Relaxed structures from a DFT study of CH2CH2I adsorbed on Pt(111)

They can include metastable forms and reference structures, such as a clean host or a free molecule. Learned potentials proposed many of the starting structures, and made any amorphous part.

A slab (C2H4IPt76), relaxed in rev-vdW-DF2 with the first 38 atoms held:
83
Lattice="12.1874 0 0 -6.0937 10.5546 0 0 0 25" pbc="T T F"
Pt 0 0 6
Pt 4.811 0.555 6
Pt 9.622 1.111 6
Pt 2.245 1.667 6
Pt 7.056 2.222 6
Pt -0.321 2.777 6
Pt 4.49 3.333 6
Pt 9.301 3.889 6
Pt 1.924 4.444 6
Pt 6.735 5 6
Pt -0.641 5.555 6
Pt 4.169 6.111 6
Pt -3.207 6.666 6
Pt 1.604 7.222 6
Pt 6.414 7.777 6
Pt -0.962 8.333 6
Pt 3.849 8.888 6
Pt -3.528 9.444 6
Pt 1.283 9.999 6
Pt 3.207 0.37 8.283
Pt 8.018 0.926 8.283
Pt 0.641 1.481 8.283
Pt 5.452 2.037 8.283
Pt 10.263 2.592 8.283
Pt 2.886 3.148 8.283
Pt 7.697 3.703 8.283
Pt 0.321 4.259 8.283
Pt 5.132 4.814 8.283
Pt -2.245 5.37 8.283
Pt 2.566 5.925 8.283
Pt 7.377 6.481 8.283
Pt 0 7.036 8.283
Pt 4.811 7.592 8.283
Pt -2.566 8.147 8.283
Pt 2.245 8.703 8.283
Pt -5.132 9.258 8.283
Pt -0.321 9.814 8.283
Pt 4.49 10.369 8.283
Pt 1.61 0.186 10.534
Pt 6.416 0.736 10.54
Pt 11.235 1.297 10.536
Pt 8.664 2.407 10.534
Pt -1.272 4.071 10.539
Pt 8.344 5.179 10.535
Pt 5.771 6.292 10.535
Pt -1.593 6.843 10.533
Pt 3.208 7.404 10.535
Pt -4.167 7.957 10.54
Pt 0.644 8.509 10.537
Pt 5.454 9.071 10.541
Pt -1.923 9.622 10.537
Pt 2.889 10.184 10.539
Pt 3.856 1.856 10.558
Pt 1.298 2.98 10.578
Pt 6.081 3.517 10.555
Pt 3.52 4.612 10.607
Pt 0.986 5.723 10.574
Pt 0.001 0.002 12.834
Pt 4.823 0.526 12.826
Pt 9.633 1.112 12.832
Pt 2.233 1.645 12.822
Pt 7.096 2.212 12.823
Pt -0.325 2.772 12.829
Pt 9.314 3.894 12.835
Pt 6.766 5.023 12.819
Pt -0.647 5.569 12.828
Pt 4.181 6.15 12.82
Pt -3.195 6.675 12.832
Pt 1.61 7.242 12.834
Pt 6.428 7.788 12.837
Pt -0.953 8.33 12.834
Pt 3.857 8.9 12.838
Pt -3.523 9.441 12.836
Pt 1.295 10 12.836
Pt 4.509 3.336 12.902
Pt 1.897 4.462 13.042
C 1.775 4.475 15.116
H 1.318 3.52 15.414
H 1.074 5.294 15.36
I 4.568 3.183 15.523
H 3.565 5.664 15.581
C 3.045 4.742 15.872
H 2.903 4.7 16.963

A slab (C2H4IPt76), relaxed in rev-vdW-DF2 with the first 38 atoms held:
83
Lattice="12.1874 0 0 -6.0937 10.5546 0 0 0 25" pbc="T T F"
Pt 0 0 6
Pt 4.811 0.555 6
Pt 9.622 1.111 6
Pt 2.245 1.667 6
Pt 7.056 2.222 6
Pt -0.321 2.777 6
Pt 4.49 3.333 6
Pt 9.301 3.889 6
Pt 1.924 4.444 6
Pt 6.735 5 6
Pt -0.641 5.555 6
Pt 4.169 6.111 6
Pt -3.207 6.666 6
Pt 1.604 7.222 6
Pt 6.414 7.777 6
Pt -0.962 8.333 6
Pt 3.849 8.888 6
Pt -3.528 9.444 6
Pt 1.283 9.999 6
Pt 3.207 0.37 8.283
Pt 8.018 0.926 8.283
Pt 0.641 1.481 8.283
Pt 5.452 2.037 8.283
Pt 10.263 2.592 8.283
Pt 2.886 3.148 8.283
Pt 7.697 3.703 8.283
Pt 0.321 4.259 8.283
Pt 5.132 4.814 8.283
Pt -2.245 5.37 8.283
Pt 2.566 5.925 8.283
Pt 7.377 6.481 8.283
Pt 0 7.036 8.283
Pt 4.811 7.592 8.283
Pt -2.566 8.147 8.283
Pt 2.245 8.703 8.283
Pt -5.132 9.258 8.283
Pt -0.321 9.814 8.283
Pt 4.49 10.369 8.283
Pt 1.603 0.172 10.537
Pt 6.42 0.725 10.534
Pt 11.228 1.286 10.537
Pt 3.857 1.84 10.539
Pt 8.666 2.398 10.531
Pt 1.283 2.955 10.533
Pt 6.104 3.511 10.531
Pt -1.28 4.07 10.537
Pt 3.538 4.62 10.538
Pt 0.963 5.734 10.532
Pt 3.214 7.394 10.539
Pt 0.639 8.507 10.534
Pt 2.893 10.172 10.536
Pt 8.351 5.188 10.565
Pt 5.791 6.31 10.577
Pt -1.616 6.843 10.578
Pt -4.156 7.939 10.595
Pt 5.468 9.059 10.552
Pt -1.942 9.617 10.574
Pt 12.161 0.042 12.832
Pt 4.862 0.563 12.843
Pt 9.624 1.095 12.838
Pt 2.266 1.69 12.814
Pt 7.078 2.196 12.834
Pt -0.309 2.778 12.837
Pt 4.504 3.318 12.834
Pt 9.318 3.841 12.825
Pt 1.935 4.435 12.832
Pt 6.744 4.933 12.828
Pt -0.603 5.533 12.833
Pt 4.153 6.073 12.845
Pt 1.619 7.203 12.837
Pt -0.909 8.312 12.845
Pt 3.835 8.872 12.824
Pt -3.44 9.469 12.847
Pt 1.3 9.984 12.838
Pt 6.388 7.68 12.884
Pt -3.152 6.591 13.009
C -3.218 6.413 15.088
I -4.927 9.058 15.062
H 8.126 5.748 15.323
H -2.274 5.897 15.342
H -2.405 8.334 15.762
C -3.279 7.681 15.863
H -3.592 7.557 16.911

A slab (C2H4IPt76), relaxed in rev-vdW-DF2 with the first 38 atoms held:
83
Lattice="12.1874 0 0 -6.0937 10.5546 0 0 0 25" pbc="T T F"
Pt 0 0 6
Pt 4.811 0.555 6
Pt 9.622 1.111 6
Pt 2.245 1.667 6
Pt 7.056 2.222 6
Pt -0.321 2.777 6
Pt 4.49 3.333 6
Pt 9.301 3.889 6
Pt 1.924 4.444 6
Pt 6.735 5 6
Pt -0.641 5.555 6
Pt 4.169 6.111 6
Pt -3.207 6.666 6
Pt 1.604 7.222 6
Pt 6.414 7.777 6
Pt -0.962 8.333 6
Pt 3.849 8.888 6
Pt -3.528 9.444 6
Pt 1.283 9.999 6
Pt 3.207 0.37 8.283
Pt 8.018 0.926 8.283
Pt 0.641 1.481 8.283
Pt 5.452 2.037 8.283
Pt 10.263 2.592 8.283
Pt 2.886 3.148 8.283
Pt 7.697 3.703 8.283
Pt 0.321 4.259 8.283
Pt 5.132 4.814 8.283
Pt -2.245 5.37 8.283
Pt 2.566 5.925 8.283
Pt 7.377 6.481 8.283
Pt 0 7.036 8.283
Pt 4.811 7.592 8.283
Pt -2.566 8.147 8.283
Pt 2.245 8.703 8.283
Pt -5.132 9.258 8.283
Pt -0.321 9.814 8.283
Pt 4.49 10.369 8.283
Pt 1.607 0.196 10.534
Pt 3.854 1.86 10.54
Pt 1.279 2.969 10.533
Pt 3.538 4.632 10.535
Pt 0.963 5.74 10.533
Pt 5.78 6.294 10.531
Pt -1.601 6.856 10.538
Pt 3.212 7.407 10.534
Pt -4.168 7.969 10.531
Pt 0.647 8.522 10.538
Pt 5.458 9.082 10.538
Pt -1.917 9.635 10.535
Pt 2.887 10.191 10.54
Pt 6.431 0.748 10.55
Pt 11.207 1.301 10.574
Pt 8.67 2.43 10.592
Pt 6.115 3.499 10.579
Pt -1.298 4.077 10.577
Pt 8.35 5.181 10.567
Pt 0.055 0.012 12.842
Pt 4.798 0.577 12.822
Pt 9.718 1.116 12.848
Pt 2.26 1.696 12.838
Pt -0.273 2.818 12.843
Pt 4.463 3.379 12.848
Pt 1.94 4.473 12.838
Pt 6.725 5.07 12.831
Pt -0.608 5.592 12.829
Pt 4.179 6.136 12.839
Pt -3.2 6.728 12.824
Pt 1.621 7.229 12.834
Pt 6.43 7.809 12.835
Pt -0.959 8.354 12.835
Pt 3.877 8.877 12.818
Pt -3.514 9.473 12.834
Pt 1.271 9.959 12.837
Pt 7.008 2.314 12.882
Pt 9.335 3.982 13.004
I 8.176 1.168 15.057
C 9.218 4.145 15.083
H 8.244 4.601 15.313
H -2.169 4.864 15.336
H 10.449 2.47 15.779
C 9.445 2.901 15.864
H 9.1 2.951 16.907
